Relaxed structures from a DFT study of these cases:
- a Ga vacancy with added 3 H near the interface of amorphous Al2O3 on amorphous InGaZnO4
- a Ga vacancy near the interface of amorphous Al2O3 on amorphous InGaZnO4

They can include metastable forms and reference structures, such as a clean host or a free molecule. Learned potentials proposed many of the starting structures, and made any amorphous part.

A periodic cell (Al52Ga19H3In20O158Zn20), relaxed in r2SCAN:
272
Lattice="11 0 0 0 11 0 0 0 25.6374" pbc="T T T"
O 7.574 9.494 0.222
O 0.286 9.936 0.248
Ga 8.306 3.771 0.312
In 2.575 3.961 0.495
Zn 6.957 0.267 0.687
Zn 3.556 0.558 0.688
O 5.718 7.202 0.673
In 9.415 9.11 1.041
Ga 5.696 5.312 1.073
O 8.977 5.344 1.101
In 3.586 7.528 1.074
O 1.399 7.74 1.143
O 5.845 3.242 1.17
In 10.957 6.162 1.178
O 3.841 5.4 1.315
O 9.089 2.677 1.602
Zn 10.992 2.913 1.64
O 3.347 9.835 1.605
O 0.415 0.991 1.744
O 3.09 2.218 1.653
Zn 1.471 9.665 1.847
O 0.937 4.485 2.183
O 5.829 0.306 2.358
O 8.79 10.634 2.436
O 9.642 7.57 2.527
Ga 5.792 2.14 2.571
O 6.393 5.56 2.862
Zn 8.448 5.84 2.954
Ga 10.362 0.323 3.079
O 4.293 7.711 3.081
Ga 2.839 2.04 3.447
Zn 8.859 2.902 3.5
O 0.396 9.754 3.494
In 4.256 9.894 3.503
O 1.033 6.722 3.7
O 7.16 2.13 3.815
O 4.593 2.706 3.891
Zn 4.978 4.716 3.966
Ga 1.32 4.882 3.98
Ga 10.733 8.005 3.96
In 7.364 10.938 4.096
O 2.898 0.383 4.189
O 9.383 4.57 4.247
Zn 2.86 7.123 4.24
In 6.031 7.335 4.271
O 1.621 3.02 4.363
O 10.102 1.49 4.477
O 6.019 9.4 4.455
O 3.196 5.2 4.563
O 7.936 6.902 4.955
O 2.923 8.84 5.095
Zn 1.577 10.206 5.056
O 8.766 10.075 5.424
Ga 5.733 2.458 5.487
O 6.179 4.269 5.53
Zn 0.14 2.963 5.671
O 10.656 8.152 5.76
O 6.589 0.913 5.906
O 0.855 4.931 5.915
In 8.307 5.01 5.948
O 5.044 6.838 6.091
In 9.756 0.553 6.45
In 2.8 4.094 6.399
In 8.665 8.249 6.535
O 4.162 2.388 6.578
Zn 0.292 6.569 6.741
O 0.788 10.755 6.745
In 3.849 8.309 6.893
O 9.76 2.63 7.04
Zn 2.762 0.96 7.058
O 1.523 2.545 7.175
O 4.105 10.425 7.244
Zn 5.677 5.395 7.319
O 9.405 6.334 7.357
O 1.72 7.713 7.614
In 6.352 10.855 7.624
O 7.042 8.835 7.707
O 7.487 4.444 7.777
Ga 0.789 9.318 7.938
O 8.449 0.423 8.116
O 4.008 4.551 8.063
In 8.121 2.573 8.507
Ga 4.425 2.726 8.534
O 6.108 1.942 8.603
O 10.122 9.05 8.719
In 0.266 3.034 8.798
Zn 8.586 5.557 9.014
O 4.19 8.339 8.971
O 3.33 1.199 9.082
O 5.972 6.107 9.187
Ga 3.877 10.237 9.162
O 1.966 9.785 9.357
In 6.321 8.148 9.529
O 10.972 1.144 9.624
Zn 2.259 7.623 9.576
O 9.474 3.829 9.663
O 5.691 10.472 9.668
In 9.389 10.888 9.947
O 1.699 3.887 10.033
Zn 1.696 0.543 10.127
Ga 4.669 5.299 10.197
O 8.37 7.054 10.277
Ga 10.024 7.922 10.305
O 4.575 3.424 10.359
O 0.514 6.899 10.387
Zn 6.121 1.279 10.497
O 8.095 1.492 10.557
O 3.223 6.421 10.724
Ga 2.953 3.023 11.184
O 9.868 9.442 11.392
In 1.241 5.304 11.585
O 5.94 8.519 11.566
O 2.293 1.405 11.713
In 9.18 2.835 11.696
O 3.474 9.392 11.79
O 5.432 5.865 11.906
Zn 7.411 6.13 11.865
Ga 4.351 7.515 11.889
O 5.294 1.148 12.198
O 0.036 3.382 12.339
Zn 5.204 10.228 12.288
O 8.241 4.54 12.435
O 2.839 4.225 12.556
H 6.984 8.18 12.613
O 10.207 0.822 12.751
Ga 0.943 1.511 12.923
Ga 10.606 9.912 13.083
O 7.583 7.651 13.237
O 0.708 8.331 13.339
Ga 2.464 9.078 13.296
Zn 4.397 4.914 13.409
O 0.439 5.589 13.517
O 3.471 7.375 13.473
Ga 5.976 1.974 13.655
O 7.851 2.144 13.7
O 1.356 10.721 13.791
O 5.915 3.788 13.922
H 6.997 7.479 14.007
H 7.186 9.845 13.959
Al 0.056 3.978 14.134
Al 7.755 4.048 14.066
O 6.342 10.309 14.073
O 0.936 2.454 14.429
Al 0.624 6.989 14.509
O 9.459 9.988 14.53
In 9.309 1.13 14.88
O 9.419 3.738 14.879
O 7.456 5.541 15.086
O 3.107 9.268 15.081
O 4.11 5.621 15.318
Al 3.733 7.499 15.321
O 5.32 1.469 15.363
O 10.162 7.212 15.453
O 5.651 7.522 15.455
O 1.977 6.757 15.577
Al 1.867 10.421 15.586
Al 6.169 10.962 15.738
O 3.049 3.379 15.862
Al 5.795 5.733 15.893
Al 9.793 8.934 15.902
O 0.653 4.282 16.027
Al 2.451 5.06 16.05
Al 1.417 2.515 16.138
Al 8.642 6.477 16.072
O 7.818 0.339 16.263
O 2.2 0.951 16.297
O 0.412 9.632 16.346
Al 4.591 2.766 16.423
O 8.213 8.231 16.389
O 10.523 1.88 16.552
Al 9.81 3.587 16.714
O 5.73 4.104 16.799
O 5.502 9.767 16.817
Al 6.509 8.214 16.908
O 8.981 5.162 17.225
O 8.069 2.843 17.264
O 3.865 7.659 17.318
O 6.729 6.326 17.443
Al 7.276 4.38 17.643
O 2.694 10.146 17.731
Al 7.89 1.188 17.819
O 2.467 5.231 17.828
O 4.279 1.897 17.919
Al 4.156 9.293 17.856
Al 2.616 1.014 18.148
O 1.546 2.582 18.066
Al 0.935 9.579 18.081
Al 2.687 6.873 18.371
O 10.34 3.531 18.528
O 1.333 7.945 18.574
O 6.474 0.546 18.661
Al 10.88 1.796 18.657
Al 1.158 4.31 18.682
O 6.728 8.501 18.705
O 10.193 9.113 18.655
O 0.85 0.214 18.836
O 9.304 0.849 18.808
O 0.13 5.753 18.985
Al 7.215 6.811 19.175
Al 9.459 5.05 19.262
Al 10.682 7.458 19.333
O 7.5 4.708 19.378
O 8.944 6.837 19.393
Al 5.094 1.51 19.48
O 4.542 9.34 19.644
Al 9.468 10.33 19.694
Al 6.369 9.969 19.788
O 3.319 0.883 19.902
O 3.449 6.734 19.963
O 1.917 4.231 20.36
O 5.948 6.383 20.352
O 0.458 1.932 20.459
O 5.967 2.798 20.467
O 7.972 10.18 20.525
Al 0.969 0.213 20.733
Al 4.841 7.761 20.744
Al 6.168 4.621 20.79
O 5.553 0.346 20.889
O 2.05 9.763 20.872
O 9.78 4.697 20.987
Al 3.747 10.465 20.961
Al 2.959 5.476 21.088
O 0.095 7.494 21.061
O 10.424 10.42 21.125
Al 1.319 2.999 21.495
O 6.201 8.763 21.471
O 4.393 4.587 21.661
Al 6.589 1.651 21.822
Al 0.063 5.784 21.841
Al 1.659 8.183 21.798
O 3.615 8.253 22.015
Al 7.584 9.611 22.149
O 1.834 6.289 22.176
O 8.256 2.341 22.261
O 7.187 4.861 22.315
Al 8.858 4.186 22.409
O 2.715 2.455 22.509
O 1.005 0.493 22.554
O 0.481 3.992 22.657
O 3.867 10.927 22.777
Al 4.156 3.375 22.927
Al 10.609 10.262 22.897
O 6.984 0.102 23.018
O 9.06 9.087 23.009
O 5.615 2.394 23.14
O 9.801 5.936 23.131
Al 2.479 0.862 23.321
O 0.772 8.883 23.298
O 5.028 6.451 23.634
Al 4.151 7.922 23.64
Al 6.583 5.772 23.716
Al 9.289 7.471 23.774
Al 5.35 10.836 23.757
Al 8.702 1.726 23.88
O 10 0.545 24.21
O 9.319 3.543 24.208
O 7.587 7.175 24.2
Al 0.103 3.965 24.339
O 5.363 9.132 24.263
O 4.068 3.489 24.694
O 2.835 8.066 24.774
O 2.155 0.555 24.984
Al 5.717 2.649 25.027
Al 1.052 8.415 25.026
O 6.707 4.622 25.103
O 5.202 0.819 25.244
O 7.504 1.962 25.19
O 1 5.177 25.227
O 10.275 7.682 25.241
Al 6.564 8.23 25.207
O 0.596 2.604 25.351
Al 0.449 0.77 25.511

A periodic cell (Al52Ga19H3In20O158Zn20), relaxed in r2SCAN:
272
Lattice="11 0 0 0 11 0 0 0 25.6374" pbc="T T T"
O 7.569 9.493 0.226
Ga 8.3 3.77 0.315
O 0.279 9.937 0.253
In 2.569 3.96 0.5
Zn 6.948 0.267 0.68
Zn 3.549 0.557 0.686
O 5.713 7.203 0.676
In 9.41 9.107 1.044
Ga 5.691 5.312 1.074
O 8.973 5.343 1.102
In 3.58 7.525 1.076
O 1.393 7.739 1.146
O 5.842 3.241 1.172
In 10.953 6.159 1.177
O 3.837 5.399 1.317
O 9.086 2.674 1.603
Zn 10.989 2.912 1.645
O 3.347 9.834 1.605
O 0.415 0.991 1.748
O 3.091 2.215 1.655
Zn 1.471 9.664 1.846
O 0.937 4.484 2.186
O 5.832 0.302 2.359
O 8.796 10.627 2.443
O 9.649 7.567 2.527
Ga 5.793 2.136 2.57
O 6.391 5.556 2.861
Zn 8.45 5.835 2.956
Ga 10.369 0.317 3.084
O 4.292 7.708 3.081
Ga 2.845 2.035 3.449
Zn 8.865 2.891 3.503
O 0.405 9.75 3.498
In 4.262 9.889 3.501
O 1.041 6.716 3.711
O 7.161 2.126 3.817
O 4.598 2.7 3.895
Zn 4.983 4.709 3.969
Ga 1.325 4.874 3.985
Ga 10.742 8.001 3.959
In 7.371 10.933 4.097
O 2.909 0.379 4.194
O 9.392 4.561 4.242
Zn 2.868 7.117 4.249
In 6.033 7.329 4.265
O 1.622 3.011 4.36
O 10.105 1.48 4.484
O 6.025 9.395 4.455
O 3.202 5.191 4.569
O 7.942 6.89 4.941
O 2.937 8.835 5.1
Zn 1.589 10.199 5.057
O 8.77 10.065 5.425
Ga 5.75 2.451 5.487
O 6.189 4.264 5.528
Zn 0.157 2.945 5.678
O 10.664 8.149 5.759
O 6.615 0.912 5.916
O 0.868 4.919 5.923
In 8.313 4.998 5.939
O 5.057 6.827 6.09
In 2.817 4.088 6.409
In 9.768 0.533 6.458
In 8.666 8.233 6.52
O 4.184 2.383 6.585
Zn 0.308 6.566 6.733
O 0.805 10.75 6.746
In 3.872 8.304 6.893
O 9.783 2.607 7.049
Zn 2.791 0.951 7.064
O 1.547 2.531 7.178
Zn 5.693 5.388 7.323
O 9.417 6.323 7.339
O 4.128 10.416 7.253
O 1.736 7.709 7.612
In 6.377 10.837 7.625
O 7.052 8.814 7.703
O 7.501 4.421 7.769
Ga 0.82 9.32 7.941
O 8.471 0.401 8.132
O 4.029 4.54 8.072
In 8.136 2.552 8.508
Ga 4.452 2.715 8.544
O 6.126 1.919 8.619
O 10.157 9.066 8.736
In 0.282 3.013 8.799
Zn 8.606 5.535 8.992
O 4.21 8.323 8.973
O 3.36 1.187 9.09
O 5.995 6.096 9.194
Ga 3.903 10.221 9.175
O 1.992 9.779 9.363
In 6.343 8.143 9.545
O 0.001 1.121 9.627
Zn 2.289 7.612 9.573
O 9.49 3.815 9.659
O 5.723 10.439 9.67
O 1.712 3.883 10.028
In 9.412 10.878 9.978
Zn 1.731 0.538 10.136
Ga 4.691 5.292 10.203
O 8.398 7.048 10.219
Ga 10.051 7.908 10.268
O 4.596 3.417 10.37
O 0.539 6.893 10.374
Zn 6.15 1.235 10.506
O 8.117 1.48 10.56
O 3.243 6.409 10.731
Ga 2.967 3.033 11.181
O 9.827 9.384 11.433
In 1.25 5.301 11.579
O 5.971 8.477 11.601
O 2.32 1.414 11.719
In 9.185 2.839 11.694
Zn 7.419 6.133 11.818
O 3.489 9.385 11.777
O 5.454 5.858 11.914
Ga 4.369 7.507 11.896
O 5.364 1.095 12.223
O 0.044 3.393 12.332
O 8.238 4.542 12.414
Zn 5.224 10.183 12.35
O 2.844 4.227 12.56
O 10.232 0.823 12.694
H 7.136 8.19 12.677
H 8.663 8.216 12.682
Ga 0.952 1.542 12.907
O 7.929 7.7 13.051
Ga 10.661 9.95 13.084
O 0.728 8.345 13.324
Ga 2.488 9.088 13.294
Zn 4.389 4.942 13.418
O 0.436 5.602 13.503
O 3.486 7.387 13.483
Ga 5.967 2.015 13.648
O 7.85 2.151 13.694
O 1.377 10.741 13.786
O 5.912 3.811 13.906
Al 0.052 3.993 14.131
Al 7.75 4.078 14.053
O 6.051 10.026 14.197
O 0.918 2.46 14.425
Al 0.623 7.004 14.493
H 6.005 9.076 14.454
O 9.51 10.018 14.524
In 9.287 1.127 14.876
O 9.41 3.769 14.864
O 7.432 5.57 15.059
O 3.083 9.268 15.095
O 5.323 1.484 15.346
O 4.108 5.646 15.324
Al 3.706 7.513 15.346
O 10.146 7.238 15.41
O 5.614 7.593 15.485
O 1.961 6.761 15.575
Al 1.857 10.43 15.593
Al 6.112 10.945 15.734
O 3.044 3.392 15.853
Al 5.795 5.784 15.878
Al 9.787 8.952 15.894
O 0.646 4.293 16.016
Al 8.623 6.507 16.024
Al 1.407 2.527 16.132
Al 2.444 5.069 16.052
O 7.772 0.348 16.233
O 2.191 0.964 16.295
Al 4.592 2.787 16.414
O 8.215 8.253 16.405
O 0.405 9.639 16.356
O 10.504 1.895 16.54
Al 9.793 3.607 16.7
O 5.725 4.131 16.777
Al 6.515 8.238 16.944
O 5.494 9.788 16.887
O 8.057 2.857 17.248
O 8.963 5.19 17.196
O 3.83 7.667 17.334
O 6.709 6.355 17.439
Al 7.268 4.402 17.623
O 2.678 10.161 17.738
Al 7.871 1.198 17.795
O 2.452 5.237 17.83
O 4.277 1.915 17.909
Al 4.131 9.294 17.879
Al 2.608 1.029 18.144
O 1.531 2.593 18.06
Al 0.921 9.59 18.09
Al 2.664 6.876 18.387
O 10.323 3.546 18.516
Al 10.862 1.807 18.648
O 1.319 7.957 18.588
O 6.473 0.567 18.67
Al 1.145 4.317 18.685
O 6.734 8.509 18.735
O 10.181 9.124 18.667
O 0.834 0.228 18.837
O 9.287 0.854 18.786
O 0.121 5.763 18.989
Al 7.208 6.811 19.181
Al 9.449 5.06 19.262
Al 10.668 7.469 19.342
O 7.488 4.726 19.363
O 8.935 6.841 19.403
Al 5.089 1.525 19.475
O 4.531 9.345 19.659
Al 9.45 10.345 19.694
Al 6.36 9.983 19.795
O 3.315 0.899 19.894
O 3.437 6.738 19.972
O 1.906 4.237 20.362
O 5.937 6.39 20.359
O 0.44 1.945 20.454
O 5.961 2.809 20.468
O 7.959 10.201 20.536
Al 0.952 0.225 20.731
Al 6.157 4.628 20.791
Al 4.832 7.769 20.754
O 5.54 0.358 20.891
O 2.041 9.778 20.875
O 9.77 4.699 20.985
Al 3.737 10.483 20.96
Al 2.948 5.481 21.096
O 0.085 7.502 21.069
O 10.409 10.433 21.127
Al 1.306 3.003 21.496
O 6.189 8.772 21.486
O 4.383 4.592 21.666
Al 6.582 1.659 21.822
Al 0.052 5.789 21.842
Al 1.652 8.191 21.802
O 3.6 8.254 22.022
O 1.82 6.292 22.182
Al 7.576 9.619 22.155
O 8.249 2.345 22.262
O 7.18 4.865 22.315
Al 8.852 4.191 22.41
O 2.705 2.461 22.51
O 0.991 0.508 22.552
O 0.466 3.994 22.659
O 3.857 10.934 22.778
Al 4.147 3.379 22.929
Al 10.599 10.27 22.897
O 6.976 0.11 23.023
O 9.052 9.092 23.011
O 5.607 2.401 23.142
O 9.788 5.939 23.129
Al 2.468 0.867 23.322
O 0.767 8.895 23.301
O 5.021 6.455 23.638
Al 4.142 7.926 23.645
Al 6.576 5.774 23.717
Al 9.28 7.474 23.774
Al 5.34 10.84 23.756
Al 8.693 1.728 23.881
O 9.992 0.547 24.214
O 9.312 3.544 24.212
O 7.579 7.178 24.203
Al 0.096 3.963 24.342
O 5.353 9.136 24.269
O 4.06 3.49 24.697
O 2.826 8.067 24.778
O 2.146 0.553 24.983
Al 5.71 2.652 25.028
Al 1.044 8.418 25.028
O 6.7 4.623 25.104
O 5.194 0.822 25.245
O 7.497 1.964 25.192
O 0.995 5.175 25.228
O 10.27 7.683 25.239
Al 6.556 8.232 25.209
O 0.59 2.603 25.354
Al 0.442 0.769 25.515

A periodic cell (Al52Ga19H3In20O158Zn20, charge +4, net moment 2 μB), relaxed in r2SCAN:
272
Lattice="11 0 0 0 11 0 0 0 25.6374" pbc="T T T"
O 7.524 9.5 0.235
O 0.253 9.937 0.249
Ga 8.291 3.748 0.276
In 2.582 3.934 0.538
Zn 6.916 0.281 0.673
Zn 3.539 0.498 0.678
O 5.666 7.204 0.652
Ga 5.693 5.315 1.038
In 9.38 9.102 0.989
O 9.01 5.277 1.133
In 10.964 6.143 1.148
In 3.563 7.513 1.091
O 5.82 3.254 1.153
O 1.385 7.73 1.156
O 3.844 5.37 1.415
O 9.1 2.614 1.534
Zn 10.978 2.922 1.636
O 3.287 9.871 1.725
O 0.468 0.999 1.762
O 3.215 2.144 1.771
Zn 1.421 9.648 1.829
O 0.988 4.449 2.206
O 5.747 0.281 2.365
O 8.771 10.625 2.409
Ga 5.522 2.115 2.497
O 9.653 7.557 2.474
O 6.413 5.601 2.822
Zn 8.446 5.876 2.905
Ga 10.342 0.333 3.023
O 4.32 7.742 3.095
Zn 8.684 2.91 3.349
Ga 2.781 1.995 3.544
O 0.364 9.753 3.49
In 4.255 9.912 3.57
O 7.001 2.166 3.697
O 1.044 6.704 3.742
Zn 4.928 4.762 3.828
Ga 10.714 7.978 3.913
O 4.515 2.742 3.97
Ga 1.404 4.872 3.983
In 7.372 10.993 4.027
Zn 2.877 7.133 4.216
In 6.114 7.404 4.188
O 9.421 4.408 4.296
O 9.985 1.478 4.415
O 2.939 0.433 4.546
O 1.592 2.995 4.476
O 6.034 9.474 4.538
O 3.215 5.216 4.62
O 8.055 6.918 4.813
Zn 1.495 10.018 5.061
O 2.974 8.812 5.157
Ga 5.859 2.527 5.369
Zn 10.772 3.198 5.353
O 6.242 4.345 5.388
O 8.697 10.072 5.452
O 10.711 8.184 5.723
O 6.795 1.061 5.898
O 0.84 4.876 5.95
In 8.269 5.062 5.879
O 5.339 6.955 6.089
In 9.846 0.528 6.366
In 2.756 4.014 6.429
In 8.716 8.237 6.487
Zn 2.961 0.84 6.606
O 4.409 2.52 6.691
Zn 0.353 6.572 6.654
O 0.834 10.723 6.743
In 3.897 8.156 6.912
O 9.929 2.585 7.031
Zn 5.671 5.29 7.072
O 9.428 6.307 7.25
O 4.313 10.353 7.325
In 6.513 10.727 7.383
O 1.973 2.363 7.459
O 1.749 7.683 7.596
O 7.432 4.413 7.74
O 3.83 5.266 7.76
O 7.147 8.796 7.778
Ga 0.854 9.312 7.937
O 8.552 0.393 8.045
In 8.124 2.497 8.409
Ga 4.47 2.219 8.534
O 6.194 1.557 8.666
In 0.341 2.907 8.689
O 10.183 9.015 8.702
Zn 8.791 5.457 8.879
O 4.307 8.172 8.984
Ga 4.032 10.045 9.241
O 3.597 0.867 9.439
O 2.051 9.63 9.392
In 6.396 7.999 9.538
O 0.075 1.077 9.643
O 9.476 3.739 9.584
Ga 4.203 5.258 9.55
O 5.943 5.887 9.632
Zn 2.12 7.555 9.557
In 9.473 10.842 9.859
O 4.38 3.44 9.952
O 1.659 3.909 9.971
Zn 1.782 0.428 10.106
O 8.357 7.015 10.089
Ga 9.996 7.91 10.268
O 5.754 10.026 10.263
O 0.448 6.836 10.398
Zn 6.301 0.98 10.545
O 8.181 1.398 10.537
O 3.182 6.344 10.688
Ga 2.935 2.982 11.062
Zn 7.095 5.602 11.129
O 9.84 9.428 11.376
In 1.097 5.197 11.567
O 2.256 1.412 11.701
In 9.149 2.807 11.65
O 5.905 7.327 11.806
Ga 4.027 7.424 11.911
O 3.527 9.28 11.869
O 5.28 1.271 12.153
O 10.914 3.501 12.319
O 8.02 4.513 12.269
Zn 5.03 10.39 12.268
O 2.884 4.222 12.401
H 6.344 7.786 12.534
O 10.206 0.868 12.796
O 8.942 7.102 12.848
Ga 0.976 1.47 12.971
Ga 10.557 9.946 13.072
O 8.148 7.907 13.273
O 0.641 8.366 13.353
Ga 2.38 9.101 13.355
O 0.505 5.615 13.545
O 3.296 7.303 13.534
Ga 5.923 2.08 13.631
O 7.783 2.225 13.679
H 7.167 10.029 13.842
O 1.364 10.736 13.813
O 5.785 3.899 13.867
Zn 3.894 4.426 13.931
Al 7.679 4.157 13.99
O 6.221 10.154 14.031
Al 10.998 4.029 14.116
O 1.013 2.589 14.344
Al 0.557 7.023 14.531
O 9.391 10.002 14.504
H 5.927 8.156 14.663
In 9.227 1.152 14.85
O 9.347 3.866 14.81
O 7.367 5.669 14.975
O 3.088 9.283 15.085
O 5.26 1.489 15.307
Al 3.549 7.517 15.399
O 5.558 7.652 15.399
O 4.051 5.722 15.454
O 10.085 7.247 15.457
O 3.063 3.477 15.743
O 1.861 6.804 15.667
Al 1.884 10.444 15.692
Al 6.086 10.967 15.7
Al 5.774 5.723 15.876
Al 9.744 8.981 15.916
O 0.604 4.308 16.033
Al 1.33 2.542 16.098
Al 2.322 5.114 16.144
Al 8.551 6.519 16.063
O 7.735 0.337 16.202
O 2.207 1.039 16.255
O 8.132 8.292 16.344
O 0.365 9.675 16.336
O 10.479 1.929 16.401
Al 4.555 2.769 16.425
Al 9.744 3.61 16.678
O 5.734 4.098 16.735
O 5.449 9.783 16.811
Al 6.499 8.289 17.012
O 8.037 2.802 17.221
O 8.856 5.159 17.165
O 3.829 7.691 17.316
O 6.618 6.433 17.369
Al 7.245 4.306 17.648
O 2.63 10.174 17.621
Al 7.841 1.154 17.794
O 4.232 1.945 17.914
O 2.437 5.242 17.884
Al 4.096 9.333 17.875
O 1.484 2.62 18.027
Al 2.561 1.064 18.147
Al 0.867 9.598 18.086
Al 2.658 6.9 18.411
O 10.262 3.533 18.495
O 6.42 0.552 18.641
O 1.302 7.974 18.57
O 10.139 9.124 18.63
O 9.283 0.833 18.747
Al 10.833 1.822 18.71
Al 1.099 4.328 18.711
O 0.833 0.247 18.814
O 6.72 8.533 18.754
O 0.061 5.767 18.912
Al 7.163 6.803 19.182
O 7.433 4.751 19.34
Al 9.409 5.066 19.264
Al 10.638 7.464 19.319
O 8.895 6.846 19.351
Al 5.058 1.53 19.485
O 4.494 9.36 19.636
Al 9.422 10.335 19.695
Al 6.326 9.994 19.834
O 3.285 0.89 19.87
O 3.411 6.756 19.988
O 1.852 4.26 20.374
O 5.901 6.4 20.357
O 0.426 1.95 20.455
O 5.941 2.819 20.452
O 7.936 10.239 20.541
Al 0.943 0.223 20.735
Al 6.105 4.636 20.813
Al 4.805 7.779 20.771
O 2.017 9.776 20.85
O 5.51 0.374 20.886
O 9.753 4.707 20.969
O 0.068 7.486 21.038
Al 3.708 10.482 20.967
Al 2.917 5.493 21.111
O 10.401 10.426 21.108
Al 1.28 3.011 21.514
O 6.165 8.803 21.462
O 4.35 4.594 21.664
Al 6.564 1.677 21.825
Al 1.627 8.195 21.793
Al 0.034 5.792 21.852
O 3.577 8.283 22.024
O 1.798 6.309 22.199
Al 7.558 9.637 22.162
O 8.232 2.361 22.258
O 7.16 4.874 22.304
Al 8.84 4.205 22.41
O 0.976 0.513 22.547
O 2.677 2.473 22.52
O 0.435 4.006 22.661
O 3.835 10.949 22.77
Al 4.114 3.393 22.942
Al 10.582 10.273 22.891
O 6.955 0.128 23.02
O 9.036 9.103 23.007
O 5.579 2.418 23.138
O 9.75 5.939 23.116
Al 2.45 0.873 23.325
O 0.75 8.898 23.29
O 5.003 6.467 23.616
Al 4.117 7.936 23.647
Al 6.562 5.791 23.704
Al 5.319 10.851 23.748
Al 9.259 7.478 23.76
Al 8.678 1.724 23.869
O 9.985 0.554 24.213
O 9.317 3.538 24.216
O 7.561 7.194 24.203
O 5.33 9.149 24.255
Al 0.104 3.952 24.351
O 4.038 3.496 24.715
O 2.817 8.087 24.802
O 2.141 0.541 24.989
Al 5.693 2.654 25.015
Al 1.031 8.417 25.013
O 6.704 4.644 25.098
O 5.172 0.825 25.247
O 7.472 1.972 25.174
O 1.014 5.159 25.238
O 10.265 7.67 25.223
Al 6.522 8.243 25.196
O 0.623 2.602 25.369
Al 0.436 0.769 25.508
